Relaxed structures: Pm-3m YAg(100) on I4/mcm CuAl2(110)

5 cells of YAg(100) on 3 of CuAl2(110), with [011] along [1-1-1]; the film is strained by −1.7% and −4.9% in the plane and +4.0% along its normal. The learned potential PET-MAD placed the film on the substrate, for up to three pairs of terminations. DFT then relaxed up to 6 Å on each side of the interface, with the rest of the substrate held and the rest of the film rigid, and the same atoms of each slab alone.

The interface (20 Ag, 36 Al, 18 Cu and 20 Y atoms), relaxed in r2SCAN+rVV10:
94
Lattice="-2.3956 4.2355 0 -11.9781 -4.2355 0 0 0 40.32" pbc="T T F"
Al -11.981 -2.114 7.047
Al -7.19 -2.114 7.047
Al -4.795 2.121 7.047
Cu -13.176 0.002 7.486
Cu -10.779 0 7.482
Cu -8.385 0.002 7.486
Cu -5.988 0 7.482
Cu -3.594 0.002 7.486
Cu -1.197 0 7.482
Al -9.583 -2.116 8.195
Al -7.187 2.119 8.195
Al -2.396 2.119 8.195
Al -11.979 -3.481 9.588
Al -11.98 -0.746 9.587
Al -7.188 -0.746 9.587
Al -2.397 -0.746 9.587
Al -9.584 0.754 9.588
Al -4.792 0.754 9.588
Al -9.582 -2.117 10.922
Al -7.186 2.118 10.922
Al -2.395 2.118 10.922
Cu -13.176 0 11.674
Cu -10.78 0 11.674
Cu -8.385 0 11.674
Cu -5.989 0 11.674
Cu -3.593 0 11.674
Cu -1.198 0 11.674
Al -11.978 -2.118 12.443
Al -7.187 -2.118 12.443
Al -4.791 2.118 12.443
Al -4.801 -0.739 13.732
Al -2.365 0.741 13.746
Al -2.354 3.435 13.738
Al -11.975 0.746 13.814
Al -7.232 0.688 13.806
Al -9.619 -0.737 13.881
Al -4.708 2.073 15.005
Al -7.421 -2.167 15.113
Al -11.887 -2.144 15.182
Cu -1.173 -0.083 15.772
Cu -13.147 -0.051 15.888
Cu -3.588 0.018 15.852
Cu -6.017 0.063 16.038
Al -7.225 2.193 16.081
Cu -10.783 -0.048 16.162
Cu -8.431 -0.009 16.198
Al -2.311 2.015 16.646
Al -9.749 -2.293 17.164
Al -7.158 -1.623 17.733
Al -4.764 2.933 17.651
Al -0.211 0.282 17.973
Al -12.139 -1.093 18.066
Al -4.536 0.191 18.288
Al -7.159 1.121 18.443
Y -9.681 -0.005 19.52
Y -2.174 1.784 19.892
Y -10.613 -3.182 20.28
Y -6.363 -0.998 20.494
Y -5.409 2.542 20.464
Ag -11.959 -1.182 22.035
Ag -8.545 -2.117 22.11
Ag -3.201 3.893 22.068
Ag -4.17 0.459 22.221
Ag -7.554 1.175 22.232
Y -9.763 -0.009 23.884
Y -2.029 1.746 23.904
Y -10.69 -3.355 24.031
Y -6.365 -0.86 24.095
Y -5.401 2.559 24.062
Ag -8.526 -2.103 25.882
Ag -11.88 -1.256 25.882
Ag -4.214 0.438 25.882
Ag -7.568 1.285 25.882
Ag -3.256 3.827 25.882
Y -10.682 -3.374 27.759
Y -6.37 -0.833 27.759
Y -9.724 0.015 27.759
Y -2.058 1.709 27.759
Y -5.412 2.556 27.759
Ag -8.524 -2.1 29.611
Ag -11.877 -1.253 29.611
Ag -4.212 0.441 29.611
Ag -7.565 1.288 29.611
Ag -3.253 3.83 29.611
Y -10.682 -3.375 31.497
Y -6.37 -0.834 31.497
Y -9.724 0.013 31.497
Y -2.058 1.708 31.497
Y -5.412 2.555 31.497
Ag -8.525 -2.101 33.31
Ag -11.879 -1.254 33.31
Ag -4.213 0.44 33.31
Ag -7.567 1.287 33.31
Ag -3.255 3.828 33.31

The strained slab of Pm-3m YAg(100) alone (20 Ag and 20 Y atoms), relaxed in r2SCAN+rVV10:
40
Lattice="-2.3956 4.2355 0 -11.9781 -4.2355 0 0 0 26.88" pbc="T T F"
Y -10.681 -3.379 6.982
Y -6.368 -0.837 6.98
Y -9.723 0.009 6.977
Y -2.055 1.704 6.977
Y -5.412 2.55 6.978
Ag -8.523 -2.107 8.699
Ag -11.877 -1.261 8.701
Ag -4.208 0.436 8.699
Ag -7.569 1.278 8.701
Ag -3.258 3.819 8.698
Y -10.682 -3.38 10.627
Y -6.368 -0.838 10.627
Y -9.723 0.009 10.627
Y -2.057 1.703 10.626
Y -5.411 2.55 10.626
Ag -8.526 -2.11 12.503
Ag -11.879 -1.263 12.503
Ag -4.213 0.432 12.503
Ag -7.567 1.279 12.503
Ag -3.255 3.82 12.503
Y -10.682 -3.38 14.381
Y -6.369 -0.839 14.381
Y -9.723 0.008 14.381
Y -2.057 1.702 14.381
Y -5.411 2.549 14.381
Ag -8.523 -2.106 16.232
Ag -11.877 -1.259 16.232
Ag -4.211 0.435 16.232
Ag -7.565 1.282 16.232
Ag -3.253 3.823 16.232
Y -10.682 -3.382 18.118
Y -6.37 -0.84 18.118
Y -9.723 0.007 18.118
Y -2.057 1.701 18.118
Y -5.411 2.548 18.118
Ag -8.525 -2.108 19.932
Ag -11.879 -1.261 19.932
Ag -4.213 0.433 19.932
Ag -7.567 1.281 19.932
Ag -3.255 3.822 19.932

The interface (20 Ag, 36 Al, 18 Cu and 20 Y atoms), relaxed in r2SCAN+rVV10:
94
Lattice="-2.3956 4.2355 0 -11.9781 -4.2355 0 0 0 40.32" pbc="T T F"
Al -11.986 -3.487 7.029
Al -11.983 -0.738 7.027
Al -7.192 -0.738 7.027
Al -2.401 -0.738 7.027
Al -9.591 0.748 7.029
Al -4.8 0.748 7.029
Al -9.587 -2.114 8.278
Al -7.191 2.121 8.278
Al -2.4 2.121 8.278
Cu -13.179 0.005 9.164
Cu -10.784 0.005 9.166
Cu -8.388 0.005 9.164
Cu -5.993 0.005 9.166
Cu -3.597 0.005 9.164
Cu -1.202 0.005 9.166
Al -11.983 -2.112 9.867
Al -7.192 -2.112 9.867
Al -4.797 2.123 9.867
Al -9.585 -0.767 11.26
Al -4.793 -0.767 11.26
Al -11.981 0.781 11.262
Al -7.19 0.781 11.262
Al -2.399 0.781 11.262
Al -2.398 3.469 11.26
Al -11.978 -2.118 12.587
Al -7.187 -2.118 12.587
Al -4.791 2.118 12.587
Cu -13.19 -0.009 13.343
Cu -10.79 0.004 13.334
Cu -8.384 0.005 13.337
Cu -5.979 0.013 13.356
Cu -3.587 0.01 13.373
Cu -1.2 -0.023 13.352
Al -9.603 -2.118 14.085
Al -7.178 2.126 14.099
Al -2.382 2.105 14.152
Al -11.963 -3.492 15.443
Al -7.172 -0.692 15.43
Al -9.621 0.73 15.411
Al -11.973 -0.752 15.452
Al -2.432 -0.75 15.493
Al -4.791 0.711 15.547
Al -9.67 -2.148 16.737
Al -7.172 2.158 16.738
Al -2.333 2.034 16.889
Cu -13.153 -0.099 17.542
Cu -1.144 -0.052 17.477
Cu -8.398 0.027 17.481
Al -7.257 -2.139 17.748
Cu -10.804 -0.044 17.704
Cu -3.621 0.01 17.779
Cu -6.04 0.017 17.862
Al -4.803 2.165 18.05
Al -11.859 -2.263 18.275
Y -7.689 2.057 19.898
Y -9.195 -1.277 19.966
Y -1.698 0.314 20.187
Y -12.673 -0.309 20.363
Y -4.805 1.039 20.766
Ag -10.215 0.875 21.941
Ag -11.433 -2.45 22.048
Ag -7.162 -0.221 22.019
Ag -2.644 2.536 22.167
Ag -3.504 -0.968 22.382
Y -9.179 -1.334 23.935
Y -8.187 2.028 23.926
Y -12.445 -0.405 24.032
Y -1.424 0.408 24.029
Y -4.826 1.17 24.187
Ag -11.283 -2.594 25.907
Ag -3.617 -0.9 25.907
Ag -6.971 -0.053 25.907
Ag -10.325 0.794 25.907
Ag -2.659 2.488 25.907
Y -9.127 -1.324 27.785
Y -12.481 -0.477 27.785
Y -1.461 0.371 27.785
Y -4.815 1.218 27.785
Y -8.168 2.065 27.785
Ag -11.28 -2.591 29.637
Ag -3.615 -0.897 29.637
Ag -6.968 -0.05 29.637
Ag -10.322 0.797 29.637
Ag -2.656 2.492 29.637
Y -9.127 -1.325 31.523
Y -12.481 -0.478 31.523
Y -1.461 0.369 31.523
Y -4.815 1.216 31.523
Y -8.168 2.064 31.523
Ag -11.282 -2.593 33.336
Ag -3.616 -0.898 33.336
Ag -6.97 -0.051 33.336
Ag -10.324 0.796 33.336
Ag -2.658 2.49 33.336

The interface (20 Ag, 36 Al, 18 Cu and 20 Y atoms), relaxed in r2SCAN+rVV10:
94
Lattice="-2.3956 4.2355 0 -11.9781 -4.2355 0 0 0 40.32" pbc="T T F"
Al -11.981 -2.114 7.436
Al -7.19 -2.114 7.436
Al -4.795 2.121 7.436
Cu -13.176 0.002 7.875
Cu -10.779 0 7.871
Cu -8.385 0.002 7.875
Cu -5.988 0 7.871
Cu -3.594 0.002 7.875
Cu -1.197 0 7.871
Al -9.583 -2.116 8.584
Al -7.187 2.119 8.584
Al -2.396 2.119 8.584
Al -11.979 -3.481 9.977
Al -11.98 -0.746 9.976
Al -7.188 -0.746 9.976
Al -2.397 -0.746 9.976
Al -9.584 0.754 9.977
Al -4.792 0.754 9.977
Al -9.582 -2.117 11.31
Al -7.186 2.118 11.31
Al -2.395 2.118 11.31
Cu -13.176 0 12.062
Cu -10.78 0 12.062
Cu -8.385 0 12.062
Cu -5.989 0 12.062
Cu -3.593 0 12.062
Cu -1.198 0 12.062
Al -11.978 -2.118 12.832
Al -7.187 -2.118 12.832
Al -4.791 2.118 12.832
Al -2.44 0.811 14.09
Al -2.408 3.499 14.122
Al -4.822 -0.801 14.153
Al -9.576 -0.738 14.225
Al -7.208 0.707 14.237
Al -11.948 0.78 14.166
Al -7.193 -2.169 15.488
Al -12.012 -2.056 15.498
Al -4.814 2.135 15.494
Cu -1.27 0.078 16.126
Cu -13.222 0.034 16.195
Cu -3.649 0.034 16.196
Cu -6.02 -0.069 16.386
Cu -10.765 -0.021 16.429
Cu -8.375 -0.025 16.571
Al -9.646 -2.208 16.96
Al -2.459 2.195 16.984
Al -7.033 2.137 17.06
Al -12.163 -3.41 18.209
Al -6.994 -1.802 18.232
Al -2.439 -0.492 18.293
Al -4.691 1.096 18.274
Al -12.334 -0.672 18.361
Al -9.511 -0.433 18.917
Ag -7.137 0.564 19.406
Ag -2.876 2.791 19.731
Ag -4.47 -0.889 19.827
Ag -8.728 -2.929 19.88
Ag -11.409 -2.101 20.239
Y -1.916 0.612 21.51
Y -6.381 -1.89 21.636
Y -5.254 1.505 21.614
Y -12.953 -0.172 21.834
Y -9.526 -0.868 22.033
Ag -4.108 -0.621 23.514
Ag -11.812 -2.326 23.582
Ag -7.293 0.366 23.607
Ag -3.173 2.765 23.573
Ag -10.875 1.127 23.729
Y -6.258 -1.856 25.497
Y -9.612 -1.009 25.497
Y -12.966 -0.162 25.497
Y -1.946 0.685 25.497
Y -5.3 1.532 25.497
Ag -11.768 -2.28 27.375
Ag -4.102 -0.585 27.375
Ag -7.456 0.262 27.375
Ag -10.81 1.109 27.375
Ag -3.144 2.803 27.375
Y -6.257 -1.856 29.239
Y -9.611 -1.008 29.239
Y -12.965 -0.161 29.239
Y -1.945 0.686 29.239
Y -5.299 1.533 29.239
Ag -11.768 -2.276 31.145
Ag -4.102 -0.582 31.145
Ag -7.456 0.265 31.145
Ag -10.81 1.112 31.145
Ag -3.144 2.806 31.145
Y -6.257 -1.853 32.912
Y -9.611 -1.006 32.912
Y -12.964 -0.159 32.912
Y -1.944 0.688 32.912
Y -5.298 1.535 32.912

The strained slab of Pm-3m YAg(100) alone (20 Ag and 20 Y atoms), relaxed in r2SCAN+rVV10:
40
Lattice="-2.3956 4.2355 0 -11.9781 -4.2355 0 0 0 26.88" pbc="T T F"
Ag -11.789 -2.286 6.956
Ag -4.123 -0.591 6.956
Ag -7.477 0.256 6.956
Ag -10.831 1.103 6.956
Ag -3.165 2.797 6.956
Y -6.279 -1.865 8.771
Y -9.633 -1.018 8.771
Y -12.987 -0.171 8.771
Y -1.967 0.676 8.771
Y -5.321 1.523 8.771
Ag -11.79 -2.288 10.658
Ag -4.124 -0.593 10.658
Ag -7.478 0.254 10.658
Ag -10.832 1.101 10.658
Ag -3.166 2.795 10.658
Y -6.28 -1.866 12.509
Y -9.634 -1.019 12.509
Y -12.988 -0.172 12.509
Y -1.968 0.675 12.509
Y -5.322 1.523 12.509
Ag -11.79 -2.289 14.387
Ag -4.124 -0.595 14.387
Ag -7.478 0.252 14.387
Ag -10.832 1.099 14.387
Ag -3.166 2.793 14.387
Y -6.279 -1.865 16.251
Y -9.633 -1.018 16.251
Y -12.987 -0.171 16.251
Y -1.967 0.676 16.251
Y -5.321 1.523 16.251
Ag -11.79 -2.286 18.156
Ag -4.124 -0.592 18.156
Ag -7.478 0.255 18.156
Ag -10.831 1.102 18.156
Ag -3.166 2.797 18.156
Y -6.279 -1.863 19.924
Y -9.632 -1.016 19.924
Y -12.986 -0.169 19.924
Y -1.966 0.679 19.924
Y -5.32 1.526 19.924
